Relaxed surfaces of GeAlSe (P-3m1)

Miller indices refer to the conventional cell with roughly a = 3.9 Å, c = 11.3 Å. A slab's termination, or an adsorbate's site, needn't be the most stable one. Unless it was free, the lattice is the bulk crystal's, which may come from another functional.

A (0001) slab (2 Al, 2 Ge and 2 Se atoms), relaxed in r2SCAN+rVV10:
6
Lattice="3.8413 0 0 -1.9206 3.3266 0 0 0 21.9108" pbc="T T F"
Se 0 2.218 6.96
Al 1.921 1.109 8.046
Ge 1.921 1.109 10.498
Ge 0 2.218 11.413
Al 0 2.218 13.865
Se 1.921 1.109 14.951
